Relaxed structures: I-42d AgAlSe2(101) on P213 FeSi(100)

2 cells of AgAlSe2(101) on 4 of FeSi(100), with [010] along [011]; the film is strained by +4.1% and +0.3% in the plane and −2.5% along its normal. The learned potential PET-MAD placed the film on the substrate, for up to three pairs of terminations. DFT then relaxed up to 6 Å on each side of the interface, with the rest of the substrate held and the rest of the film rigid, and the same atoms of each slab alone.

The interface (16 Ag, 16 Al, 88 Fe, 32 Se and 88 Si atoms), relaxed in r2SCAN+rVV10:
240
Lattice="4.3987 4.3987 0 -8.7973 8.7973 0 0 0 56" pbc="T T F"
Si -0.514 1.784 6.513
Fe 1.69 2.608 6.547
Si -4.913 6.183 6.513
Si -0.514 6.183 6.513
Fe -2.708 7.007 6.547
Fe 1.69 7.007 6.547
Si -4.913 10.582 6.513
Fe -2.708 11.405 6.547
Si -2.601 4.802 7.179
Si 1.798 4.802 7.179
Si -6.999 9.201 7.179
Si -2.601 9.201 7.179
Fe -0.46 3.939 7.389
Fe 3.939 3.939 7.389
Fe -4.859 8.338 7.389
Fe -0.46 8.338 7.389
Fe 0.48 1.694 8.62
Fe -3.919 6.093 8.62
Fe 0.48 6.093 8.62
Fe -3.919 10.491 8.62
Si -1.795 2.604 8.657
Si 2.604 2.604 8.657
Si -6.193 7.003 8.657
Si -1.795 7.003 8.657
Si 0.401 3.992 9.483
Si -3.997 8.391 9.483
Si 0.401 8.391 9.483
Si -3.997 12.789 9.483
Fe -1.707 4.891 9.575
Fe 2.691 4.891 9.575
Fe -6.106 9.29 9.575
Fe -1.707 9.29 9.575
Fe 1.706 2.692 10.774
Fe -2.693 7.09 10.774
Fe 1.706 7.09 10.774
Fe -2.693 11.489 10.774
Si -0.408 1.797 10.871
Si -4.806 6.195 10.871
Si -0.408 6.195 10.871
Si -4.806 10.594 10.871
Si -2.601 4.8 11.666
Si 1.798 4.8 11.666
Si -6.999 9.199 11.666
Si -2.601 9.199 11.666
Fe -0.497 3.902 11.762
Fe 3.902 3.902 11.762
Fe -4.895 8.301 11.762
Fe -0.497 8.301 11.762
Fe 0.497 1.703 12.968
Fe -3.902 6.101 12.968
Fe 0.497 6.101 12.968
Fe -3.902 10.5 12.968
Si -1.798 2.601 13.063
Si 2.601 2.601 13.063
Si -6.197 6.999 13.063
Si -1.798 6.999 13.063
Si -3.997 3.997 13.866
Si 0.401 3.997 13.866
Si -8.396 8.396 13.866
Si -3.997 8.396 13.866
Fe -1.703 4.895 13.961
Fe 2.696 4.895 13.961
Fe -6.101 9.294 13.961
Fe -1.703 9.294 13.961
Fe -2.696 2.696 15.167
Fe 1.703 2.696 15.167
Fe -7.095 7.095 15.167
Fe -2.696 7.095 15.167
Si -0.401 1.798 15.262
Si -4.8 6.197 15.262
Si -0.401 6.197 15.262
Si -4.8 10.595 15.262
Si -2.601 4.8 16.065
Si 1.798 4.8 16.065
Si -6.999 9.199 16.065
Si -2.601 9.199 16.065
Fe -0.497 3.902 16.16
Fe 3.902 3.902 16.16
Fe -4.895 8.301 16.16
Fe -0.497 8.301 16.16
Fe 0.497 1.703 17.366
Fe -3.902 6.101 17.366
Fe 0.497 6.101 17.366
Fe -3.902 10.5 17.366
Si -1.798 2.601 17.462
Si 2.601 2.601 17.462
Si -6.197 6.999 17.462
Si -1.798 6.999 17.462
Si -3.997 3.997 18.264
Si 0.401 3.997 18.264
Si -8.396 8.396 18.264
Si -3.997 8.396 18.264
Fe -1.703 4.895 18.36
Fe 2.696 4.895 18.36
Fe -6.101 9.294 18.36
Fe -1.703 9.294 18.36
Fe -2.696 2.696 19.566
Fe 1.703 2.696 19.566
Fe -7.095 7.095 19.566
Fe -2.696 7.095 19.566
Si -0.401 1.798 19.661
Si -4.8 6.197 19.661
Si -0.401 6.197 19.661
Si -4.8 10.595 19.661
Si -2.601 4.8 20.464
Si 1.798 4.8 20.464
Si -6.999 9.199 20.464
Si -2.601 9.199 20.464
Fe -0.497 3.902 20.559
Fe 3.902 3.902 20.559
Fe -4.895 8.301 20.559
Fe -0.497 8.301 20.559
Fe 0.497 1.703 21.765
Fe -3.902 6.101 21.765
Fe 0.497 6.101 21.765
Fe -3.902 10.5 21.765
Si -1.798 2.601 21.86
Si 2.601 2.601 21.86
Si -6.197 6.999 21.86
Si -1.798 6.999 21.86
Si -3.997 3.997 22.663
Si 0.401 3.997 22.663
Si -8.396 8.396 22.663
Si -3.997 8.396 22.663
Fe -1.703 4.895 22.758
Fe 2.696 4.895 22.758
Fe -6.101 9.294 22.758
Fe -1.703 9.294 22.758
Fe -2.696 2.696 23.964
Fe 1.703 2.696 23.964
Fe -7.095 7.095 23.964
Fe -2.696 7.095 23.964
Si -0.401 1.798 24.06
Si -4.8 6.197 24.06
Si -0.401 6.197 24.06
Si -4.8 10.595 24.06
Fe -0.489 3.902 24.941
Si -2.609 4.799 24.863
Si 1.8 4.796 24.864
Fe -0.497 8.306 24.941
Si -6.999 9.194 24.867
Si -2.608 9.204 24.87
Fe -4.894 8.301 24.957
Fe -4.891 12.698 24.964
Fe 0.493 6.104 26.144
Fe 0.501 1.705 26.154
Si -1.799 2.607 26.231
Fe -3.912 6.1 26.158
Si -1.799 7.003 26.222
Fe -3.904 10.511 26.173
Si -6.196 7.016 26.286
Si -6.183 11.403 26.273
Si 0.414 3.99 27.057
Fe -1.702 4.896 27.098
Fe 2.686 4.892 27.14
Si -8.398 8.409 27.107
Si -3.998 8.391 27.089
Si 0.37 8.38 27.068
Fe -6.101 9.293 27.124
Fe -1.716 9.315 27.121
Fe -2.671 7.019 28.297
Fe 1.7 7.061 28.324
Si -0.436 1.816 28.407
Fe 1.728 2.643 28.369
Si -0.388 6.175 28.486
Fe -2.752 11.495 28.457
Si -4.826 6.173 28.574
Si -4.858 10.574 28.591
Si -2.736 4.858 29.138
Si 1.666 4.817 29.229
Si -2.705 9.217 29.169
Fe -0.461 3.9 29.271
Fe -4.847 8.366 29.333
Si -6.929 9.274 29.254
Fe 3.971 4.058 29.423
Fe -0.553 8.35 29.357
Al 0.506 2.173 30.736
Al -2.723 2.771 30.7
Al -2.272 7.097 30.691
Se -3.392 11.62 30.82
Se -1.456 4.788 31.257
Se 2.861 5.11 31.458
Se -4.447 7.371 31.609
Al -4.759 9.723 31.652
Se -0.322 7.972 31.824
Se -6.906 10.288 32.589
Ag 1.209 3.928 33.64
Ag -5.224 5.649 33.557
Se -1.281 3.377 33.904
Se -3.378 10.132 33.879
Ag -7.558 8.33 34.496
Ag -0.937 5.627 35.074
Se 3.052 4.276 35.405
Se -3.546 6.475 35.405
Al -1.515 2.235 35.887
Al -3.715 8.833 35.887
Se 0.608 7.086 36.513
Se -5.99 9.286 36.513
Al 2.352 2.764 37.135
Al -4.246 4.964 37.135
Se -0.004 2.94 37.618
Se -2.203 9.538 37.618
Ag -0.38 5.463 38.394
Ag -6.978 7.663 38.394
Se -2.967 5.562 39.067
Se -5.166 12.16 39.067
Ag -0.859 1.551 39.735
Ag -3.058 8.149 39.735
Se 1.012 6.316 40.514
Se -5.586 8.516 40.514
Al -3.556 4.275 40.996
Al -5.755 10.873 40.996
Se 0.766 2.529 41.622
Se -1.433 9.127 41.622
Al 0.312 4.805 42.243
Al -6.286 7.004 42.243
Se -2.044 4.98 42.727
Se -4.244 11.578 42.727
Ag -0.221 0.906 43.503
Ag -2.421 7.504 43.503
Se 1.591 5.403 44.176
Se -5.007 7.602 44.176
Ag -2.899 3.591 44.844
Ag -5.099 10.189 44.844
Se 1.182 1.74 45.609
Se -1.017 8.338 45.609
Al 1.038 4.088 46.096
Al -5.56 6.288 46.096
Se -1.239 4.572 46.719
Se -3.438 11.17 46.719
Al -1.615 6.86 47.446
Al -8.213 9.059 47.446
Se 2.564 4.957 47.76
Se -4.034 7.156 47.76
Ag -2.832 3.037 48.095
Ag -5.031 9.635 48.095
Ag 1.944 2.883 48.968
Ag -4.654 5.082 48.968
Se -0.584 7.113 49.536
Se -7.182 9.312 49.536

The strained slab of I-42d AgAlSe2(101) alone (16 Ag, 16 Al and 32 Se atoms), relaxed in r2SCAN+rVV10:
64
Lattice="4.3987 4.3987 0 -8.7973 8.7973 0 0 0 33.6" pbc="T T F"
Se -1.421 4.496 7.219
Se -3.618 11.093 7.22
Se 2.574 5.102 8.063
Se -4.024 7.301 8.063
Al -1.847 6.468 8.327
Al -8.445 8.667 8.328
Al -2.148 2.945 8.833
Al -4.346 9.542 8.834
Se -0.139 7.7 9.372
Se -6.737 9.899 9.372
Ag 1.623 3.677 10.084
Ag -4.975 5.875 10.083
Se -0.924 3.534 10.826
Se -3.123 10.132 10.827
Ag -0.984 6.16 11.373
Ag -7.582 8.36 11.373
Se 3.084 4.267 12.25
Se -3.513 6.466 12.25
Al -1.483 2.226 12.732
Al -3.682 8.824 12.732
Se 0.64 7.077 13.358
Se -5.958 9.276 13.358
Al 2.384 2.755 13.979
Al -4.214 4.954 13.979
Se 0.028 2.93 14.463
Se -2.171 9.528 14.463
Ag -0.348 5.454 15.239
Ag -6.946 7.653 15.239
Se -2.935 5.553 15.912
Se -5.134 12.151 15.912
Ag -0.827 1.541 16.58
Ag -3.026 8.139 16.58
Se 1.044 6.307 17.359
Se -5.554 8.507 17.359
Al -3.523 4.266 17.841
Al -5.723 10.864 17.841
Se 0.799 2.519 18.467
Se -1.401 9.117 18.467
Al 0.344 4.795 19.088
Al -6.254 6.995 19.088
Se -2.012 4.971 19.572
Se -4.211 11.569 19.572
Ag -0.189 0.896 20.348
Ag -2.389 7.494 20.348
Se 1.623 5.394 21.021
Se -4.975 7.593 21.021
Ag -2.867 3.582 21.689
Ag -5.066 10.18 21.689
Se 1.215 1.73 22.454
Se -0.985 8.328 22.454
Al 1.07 4.079 22.941
Al -5.528 6.278 22.941
Se -1.207 4.562 23.564
Se -3.406 11.161 23.564
Al -1.583 6.85 24.291
Al -8.181 9.05 24.291
Se 2.597 4.947 24.605
Se -4.001 7.147 24.605
Ag -2.8 3.027 24.94
Ag -4.999 9.625 24.94
Ag 1.977 2.873 25.813
Ag -4.621 5.073 25.813
Se -0.552 7.104 26.381
Se -7.15 9.303 26.381

The interface (16 Ag, 16 Al, 88 Fe, 32 Se and 88 Si atoms), relaxed in r2SCAN+rVV10:
240
Lattice="4.3987 4.3987 0 -8.7973 8.7973 0 0 0 57.6" pbc="T T F"
Si -0.514 1.784 7.148
Si -4.913 6.183 7.148
Si -0.514 6.183 7.148
Si -4.913 10.582 7.148
Fe 1.69 2.608 7.182
Fe -2.708 7.007 7.182
Fe 1.69 7.007 7.182
Fe -2.708 11.405 7.182
Si -2.601 4.802 7.815
Si 1.798 4.802 7.815
Si -6.999 9.201 7.815
Si -2.601 9.201 7.815
Fe -0.46 3.939 8.025
Fe 3.939 3.939 8.025
Fe -4.859 8.338 8.025
Fe -0.46 8.338 8.025
Fe 0.48 1.694 9.256
Si -1.795 2.604 9.293
Si 2.604 2.604 9.293
Fe -3.919 6.093 9.256
Fe 0.48 6.093 9.256
Si -6.193 7.003 9.293
Si -1.795 7.003 9.293
Fe -3.919 10.491 9.256
Si 0.401 3.992 10.119
Si -3.997 8.391 10.119
Si 0.401 8.391 10.119
Si -3.997 12.789 10.119
Fe -1.707 4.891 10.211
Fe 2.691 4.891 10.211
Fe -6.106 9.29 10.211
Fe -1.707 9.29 10.211
Fe 1.706 2.692 11.409
Fe -2.693 7.09 11.409
Fe 1.706 7.09 11.409
Fe -2.693 11.489 11.409
Si -0.408 1.797 11.506
Si -4.806 6.195 11.506
Si -0.408 6.195 11.506
Si -4.806 10.594 11.506
Si -2.601 4.8 12.302
Si 1.798 4.8 12.302
Si -6.999 9.199 12.302
Si -2.601 9.199 12.302
Fe -0.497 3.902 12.397
Fe 3.902 3.902 12.397
Fe -4.895 8.301 12.397
Fe -0.497 8.301 12.397
Fe 0.497 1.703 13.603
Fe -3.902 6.101 13.603
Fe 0.497 6.101 13.603
Fe -3.902 10.5 13.603
Si -1.798 2.601 13.698
Si 2.601 2.601 13.698
Si -6.197 6.999 13.698
Si -1.798 6.999 13.698
Si -3.997 3.997 14.501
Si 0.401 3.997 14.501
Si -8.396 8.396 14.501
Si -3.997 8.396 14.501
Fe -1.703 4.895 14.597
Fe 2.696 4.895 14.597
Fe -6.101 9.294 14.597
Fe -1.703 9.294 14.597
Fe -2.696 2.696 15.803
Fe 1.703 2.696 15.803
Fe -7.095 7.095 15.803
Fe -2.696 7.095 15.803
Si -0.401 1.798 15.898
Si -4.8 6.197 15.898
Si -0.401 6.197 15.898
Si -4.8 10.595 15.898
Si -2.601 4.8 16.701
Si 1.798 4.8 16.701
Si -6.999 9.199 16.701
Si -2.601 9.199 16.701
Fe -0.497 3.902 16.796
Fe 3.902 3.902 16.796
Fe -4.895 8.301 16.796
Fe -0.497 8.301 16.796
Fe 0.497 1.703 18.002
Fe -3.902 6.101 18.002
Fe 0.497 6.101 18.002
Fe -3.902 10.5 18.002
Si -1.798 2.601 18.097
Si 2.601 2.601 18.097
Si -6.197 6.999 18.097
Si -1.798 6.999 18.097
Si -3.997 3.997 18.9
Si 0.401 3.997 18.9
Si -8.396 8.396 18.9
Si -3.997 8.396 18.9
Fe -1.703 4.895 18.995
Fe 2.696 4.895 18.995
Fe -6.101 9.294 18.995
Fe -1.703 9.294 18.995
Fe -2.696 2.696 20.201
Fe 1.703 2.696 20.201
Fe -7.095 7.095 20.201
Fe -2.696 7.095 20.201
Si -0.401 1.798 20.297
Si -4.8 6.197 20.297
Si -0.401 6.197 20.297
Si -4.8 10.595 20.297
Si -2.601 4.8 21.099
Si 1.798 4.8 21.099
Si -6.999 9.199 21.099
Si -2.601 9.199 21.099
Fe -0.497 3.902 21.195
Fe 3.902 3.902 21.195
Fe -4.895 8.301 21.195
Fe -0.497 8.301 21.195
Fe 0.497 1.703 22.401
Fe -3.902 6.101 22.401
Fe 0.497 6.101 22.401
Fe -3.902 10.5 22.401
Si -1.798 2.601 22.496
Si 2.601 2.601 22.496
Si -6.197 6.999 22.496
Si -1.798 6.999 22.496
Si -3.997 3.997 23.299
Si 0.401 3.997 23.299
Si -8.396 8.396 23.299
Si -3.997 8.396 23.299
Fe -1.703 4.895 23.394
Fe 2.696 4.895 23.394
Fe -6.101 9.294 23.394
Fe -1.703 9.294 23.394
Fe -2.696 2.696 24.6
Fe 1.703 2.696 24.6
Fe -7.095 7.095 24.6
Fe -2.696 7.095 24.6
Si -0.401 1.798 24.695
Si -4.8 6.197 24.695
Si -0.401 6.197 24.695
Si -4.8 10.595 24.695
Si -2.601 4.8 25.501
Si 1.797 4.795 25.5
Si -7.004 9.197 25.503
Si -2.608 9.2 25.498
Fe -0.498 3.9 25.596
Fe 3.904 3.903 25.596
Fe -4.889 8.303 25.581
Fe -0.495 8.298 25.572
Fe 0.494 1.704 26.798
Fe -3.891 6.105 26.788
Fe 0.492 6.099 26.785
Fe -3.907 10.506 26.791
Si -1.798 2.604 26.897
Si 2.604 2.613 26.907
Si -6.192 7.013 26.875
Si -1.799 7.016 26.894
Si 0.411 3.998 27.712
Si -8.394 8.402 27.741
Si -3.983 8.386 27.703
Si 0.392 8.399 27.673
Fe -6.094 9.316 27.742
Fe -1.716 9.317 27.73
Fe -1.708 4.883 27.792
Fe 2.687 4.891 27.766
Fe -7.051 7.06 28.944
Fe 1.664 2.646 29.021
Fe -2.664 7.04 28.993
Fe 1.677 7.072 28.985
Si -0.408 6.173 29.095
Si -0.473 1.799 29.153
Si -4.783 6.163 29.179
Si -4.805 10.583 29.198
Fe -0.487 8.344 29.822
Si -6.956 9.177 29.828
Si -2.715 9.228 29.796
Si 1.796 4.745 29.875
Si -2.767 4.803 29.887
Fe -4.856 8.356 29.877
Fe -0.419 3.947 29.967
Fe 3.966 3.969 29.979
Ag 0.691 6.522 31.437
Ag -6.17 6.494 31.484
Ag 0.559 1.854 31.559
Ag -2.203 7.667 31.763
Se -1.509 4.928 31.957
Se -4.141 12.027 32.067
Se -4.584 8.018 33.063
Se 2.272 5.816 33.361
Al -4.893 10.403 33.584
Al -2.524 3.711 33.804
Se -0.49 8.627 33.966
Se 1.562 1.98 34.064
Al -5.341 6.45 34.803
Al 1.23 4.242 34.855
Se -3.296 10.944 35.356
Se -1.071 4.553 35.503
Ag -1.421 7.187 35.969
Ag -8.008 9.117 36.013
Se 2.599 4.707 36.749
Se -3.998 6.907 36.749
Ag -1.89 2.895 37.417
Ag -4.09 9.493 37.417
Se -0.02 7.661 38.196
Se -6.618 9.861 38.196
Al 2.011 3.421 38.679
Al -4.587 5.62 38.679
Se -0.265 3.873 39.304
Se -2.464 10.472 39.304
Al -0.72 6.149 39.926
Al -7.318 8.349 39.926
Se 3.522 4.125 40.409
Se -3.076 6.325 40.409
Ag -1.253 2.251 41.185
Ag -3.452 8.848 41.185
Se 0.559 6.748 41.858
Se -6.039 8.947 41.858
Ag 2.667 2.736 42.526
Ag -3.931 4.936 42.526
Se 0.139 3.104 43.305
Se -2.06 9.702 43.305
Al -0.029 5.461 43.788
Al -6.627 7.661 43.788
Se -2.305 5.914 44.413
Se -4.505 12.512 44.413
Al -0.561 1.592 45.035
Al -2.76 8.19 45.035
Se 1.482 6.166 45.518
Se -5.116 8.365 45.518
Ag -3.22 4.292 46.399
Ag -5.419 10.89 46.399
Se 0.748 2.154 46.938
Se -1.451 8.752 46.938
Ag 0.884 4.705 47.68
Ag -5.714 6.904 47.68
Se -1.687 5.14 48.398
Se -3.886 11.738 48.398
Al 0.16 0.934 48.931
Al -2.039 7.532 48.931
Al -2.917 3.427 49.436
Al -5.116 10.025 49.436
Se 2.316 5.649 49.702
Se -4.282 7.848 49.702
Se -0.489 8.254 50.547
Se -7.087 10.453 50.547

The strained slab of I-42d AgAlSe2(101) alone (16 Ag, 16 Al and 32 Se atoms), relaxed in r2SCAN+rVV10:
64
Lattice="4.3987 4.3987 0 -8.7973 8.7973 0 0 0 33.6" pbc="T T F"
Se -2.262 4.756 7.219
Se -4.461 11.353 7.219
Ag 0.102 5.15 7.764
Ag -6.496 7.349 7.764
Ag 0.232 0.328 8.638
Ag -1.966 6.926 8.639
Se 2.162 5.72 9.012
Se -4.436 7.919 9.012
Al -2.519 3.736 9.311
Al -4.719 10.334 9.311
Se 1.778 1.929 9.988
Se -0.421 8.527 9.989
Al 1.287 4.187 10.667
Al -5.312 6.386 10.667
Se -1.061 4.335 11.16
Se -3.261 10.933 11.16
Ag -1.397 6.898 11.85
Ag -7.996 9.099 11.85
Se 2.618 4.695 12.584
Se -3.981 6.894 12.584
Ag -1.872 2.883 13.252
Ag -4.072 9.481 13.252
Se -0.002 7.649 14.031
Se -6.6 9.848 14.031
Al 2.029 3.408 14.514
Al -4.569 5.607 14.514
Se -0.247 3.861 15.139
Se -2.446 10.459 15.139
Al -0.702 6.137 15.761
Al -7.3 8.336 15.761
Se 3.54 4.113 16.244
Se -3.058 6.312 16.244
Ag -1.235 2.238 17.02
Ag -3.434 8.836 17.02
Se 0.577 6.735 17.693
Se -6.021 8.934 17.693
Ag 2.685 2.724 18.361
Ag -3.913 4.923 18.361
Se 0.157 3.091 19.14
Se -2.042 9.689 19.14
Al -0.011 5.449 19.622
Al -6.609 7.648 19.622
Se -2.287 5.901 20.248
Se -4.487 12.499 20.248
Al -0.543 1.579 20.87
Al -2.742 8.177 20.87
Se 1.5 6.153 21.353
Se -5.098 8.352 21.353
Ag -3.202 4.279 22.234
Ag -5.401 10.877 22.234
Se 0.767 2.142 22.773
Se -1.433 8.739 22.773
Ag 0.902 4.692 23.515
Ag -5.696 6.891 23.515
Se -1.669 5.128 24.233
Se -3.868 11.726 24.233
Al 0.178 0.921 24.766
Al -2.021 7.519 24.766
Al -2.899 3.414 25.271
Al -5.098 10.012 25.271
Se 2.334 5.636 25.537
Se -4.264 7.835 25.537
Se -0.471 8.241 26.382
Se -7.069 10.44 26.382
